Relaxed structures from a DFT study of Si substituting for Ni at the Σ7 (321)[-111] symmetric tilt grain boundary in CsCl-type NiAl

They can include metastable forms and reference structures, such as a clean host or a free molecule. Learned potentials proposed many of the starting structures, and made any amorphous part.

A slab (Al102Ni101Si), relaxed in r2SCAN with the first 30 atoms held:
204
Lattice="8.267 -6.1864 0 6.6136 6.1864 0 0 0 38.38" pbc="T T F"
Al 2.469 1.008 17.353
Al 7.429 1.008 17.353
Al 12.389 1.008 17.353
Ni 3.372 -1.266 17.664
Ni 8.333 -1.266 17.664
Ni 13.293 -1.266 17.664
Al 5.861 -1.213 17.665
Al 10.822 -1.213 17.665
Al 7.515 4.973 17.665
Ni 8.164 -5.253 17.869
Ni 4.858 0.933 17.869
Ni 9.818 0.933 17.869
Al 9.157 -3.253 18.703
Ni 6.627 -3.219 18.742
Al 5.85 2.933 18.703
Al 10.81 2.933 18.703
Ni 3.32 2.967 18.742
Ni 8.281 2.967 18.742
Ni 4.914 -1.077 19.807
Ni 9.875 -1.077 19.807
Al 2.439 -1.022 19.806
Al 7.399 -1.022 19.806
Al 12.36 -1.022 19.806
Ni 6.568 5.109 19.807
Al 7.417 -4.951 20.29
Al 4.11 1.235 20.29
Al 9.071 1.235 20.29
Ni 1.628 1.28 20.394
Ni 6.588 1.28 20.394
Ni 11.548 1.28 20.394
Si 4.791 0.895 6.286
Al 2.321 0.975 6.382
Al 7.475 0.935 6.474
Al 12.414 0.933 6.48
Ni 8.205 -5.307 6.632
Ni 9.926 0.889 6.649
Al 10.839 -1.269 7.108
Al 7.528 4.925 7.113
Al 5.93 -1.27 7.205
Ni 8.35 -1.151 7.33
Ni 13.316 -1.181 7.315
Ni 3.47 -1.047 7.256
Al 9.16 -3.412 7.816
Ni 3.458 2.706 7.84
Al 10.81 2.799 7.808
Ni 8.342 2.743 7.925
Al 5.886 2.755 7.881
Ni 6.716 -3.445 7.951
Ni 1.756 0.562 8.743
Ni 6.718 0.549 8.836
Al 9.17 0.549 8.805
Al 14.13 0.535 8.798
Al 4.247 0.557 8.807
Ni 11.627 0.558 8.773
Al 2.575 -1.67 9.44
Ni 5.055 -1.705 9.485
Al 7.529 -1.686 9.512
Ni 9.995 -1.689 9.453
Al 12.476 -1.697 9.463
Ni 6.717 4.495 9.471
Al 5.892 -3.883 10.241
Al 2.593 2.313 10.203
Ni 10.037 2.325 10.242
Ni 8.395 -3.88 10.253
Ni 5.089 2.309 10.282
Al 7.552 2.32 10.255
Al 0.916 0.087 11.019
Ni 3.386 0.08 11.025
Al 5.873 0.077 11.049
Al 10.832 0.084 11.028
Ni 13.305 0.069 11.027
Ni 8.355 0.092 11.06
Ni 11.666 -2.132 11.748
Al 4.227 -2.116 11.803
Ni 6.709 -2.138 11.797
Al 9.192 -2.116 11.795
Al 5.884 4.073 11.802
Ni 8.365 4.074 11.765
Ni 10.005 -4.316 12.53
Ni 11.655 1.87 12.546
Al 7.53 -4.338 12.55
Al 4.219 1.861 12.558
Ni 6.696 1.87 12.559
Al 9.184 1.87 12.558
Al 2.592 -0.354 13.288
Al 7.553 -0.36 13.3
Al 12.51 -0.365 13.286
Ni 5.078 -0.339 13.336
Ni 10.034 -0.332 13.32
Ni 6.733 5.847 13.333
Al 5.883 -2.56 14.086
Ni 8.361 -2.605 14.121
Al 10.846 -2.555 14.068
Ni 5.064 3.586 14.137
Al 7.542 3.632 14.078
Ni 10.02 3.59 14.132
Ni 6.636 -4.764 14.835
Ni 3.327 1.431 14.832
Ni 8.284 1.43 14.834
Al 9.16 -4.794 14.89
Al 5.848 1.391 14.904
Al 10.809 1.39 14.894
Ni 1.853 -0.788 15.539
Ni 6.814 -0.789 15.544
Ni 11.774 -0.789 15.538
Al 4.276 -0.726 15.577
Al 9.238 -0.729 15.572
Al 5.931 5.46 15.576
Ni 5.026 -3.039 16.348
Ni 9.985 -3.035 16.34
Ni 6.679 3.15 16.349
Al 7.509 -3.149 16.427
Al 4.199 3.039 16.429
Al 9.161 3.036 16.429
Al 4.008 -2.751 21.327
Ni 6.446 -2.78 21.26
Al 8.969 -2.75 21.327
Ni 11.406 -2.78 21.261
Al 5.661 3.436 21.327
Ni 8.099 3.407 21.261
Al 0.785 -0.502 21.992
Ni 3.281 -0.479 21.967
Al 5.745 -0.502 21.992
Ni 8.241 -0.479 21.967
Al 10.705 -0.502 21.992
Ni 13.201 -0.479 21.967
Ni 8.153 -4.515 22.726
Ni 4.846 1.671 22.727
Ni 9.806 1.671 22.727
Al 2.381 1.668 22.752
Al 7.341 1.669 22.752
Al 12.302 1.669 22.752
Ni 4.891 -2.286 23.543
Al 7.353 -2.288 23.516
Ni 9.851 -2.286 23.544
Al 12.313 -2.288 23.516
Ni 6.544 3.9 23.543
Al 9.007 3.899 23.516
Ni 1.589 -0.087 24.286
Al 4.06 -0.08 24.293
Ni 6.549 -0.087 24.286
Al 9.02 -0.08 24.293
Ni 11.509 -0.087 24.286
Al 13.981 -0.08 24.293
Al 8.999 -4.068 25.035
Al 5.693 2.118 25.035
Al 10.653 2.119 25.035
Ni 6.522 -4.063 25.051
Ni 3.216 2.123 25.052
Ni 8.176 2.123 25.052
Ni 3.23 -1.849 25.814
Al 5.711 -1.846 25.832
Ni 8.191 -1.849 25.814
Al 10.671 -1.846 25.832
Ni 4.884 4.337 25.814
Al 7.364 4.34 25.832
Ni 8.175 -5.824 26.602
Al 2.395 0.36 26.588
Ni 4.868 0.362 26.602
Al 7.355 0.36 26.588
Ni 9.829 0.362 26.602
Al 12.316 0.36 26.587
Ni 4.845 -3.621 27.323
Al 7.335 -3.621 27.339
Ni 9.805 -3.621 27.323
Al 4.029 2.566 27.339
Ni 6.498 2.565 27.323
Al 8.989 2.566 27.339
Al 4.06 -1.401 28.136
Ni 6.553 -1.397 28.135
Al 9.021 -1.401 28.136
Ni 11.513 -1.397 28.135
Al 5.714 4.785 28.136
Ni 8.206 4.789 28.135
Al 9.003 -5.382 28.884
Ni 3.228 0.773 28.905
Al 5.697 0.805 28.884
Ni 8.188 0.773 28.905
Al 10.657 0.805 28.884
Ni 13.148 0.773 28.905
Al 5.676 -3.171 29.576
Ni 8.149 -3.156 29.598
Al 10.636 -3.171 29.576
Ni 4.843 3.03 29.598
Al 7.33 3.016 29.576
Ni 9.803 3.03 29.598
Ni 4.909 -0.939 30.438
Ni 9.869 -0.939 30.438
Ni 6.562 5.247 30.438
Al 2.398 -0.943 30.556
Al 7.358 -0.943 30.556
Al 12.318 -0.943 30.556
Ni 1.572 1.299 31.057
Ni 6.532 1.299 31.058
Ni 11.492 1.299 31.057
Al 7.364 -4.97 31.259
Al 4.057 1.217 31.259
Al 9.017 1.217 31.259
Ni 6.454 -2.83 31.721
Ni 11.415 -2.83 31.721
Ni 8.108 3.356 31.721
Al 4.02 -2.767 31.886
Al 8.981 -2.767 31.886
Al 5.674 3.419 31.887
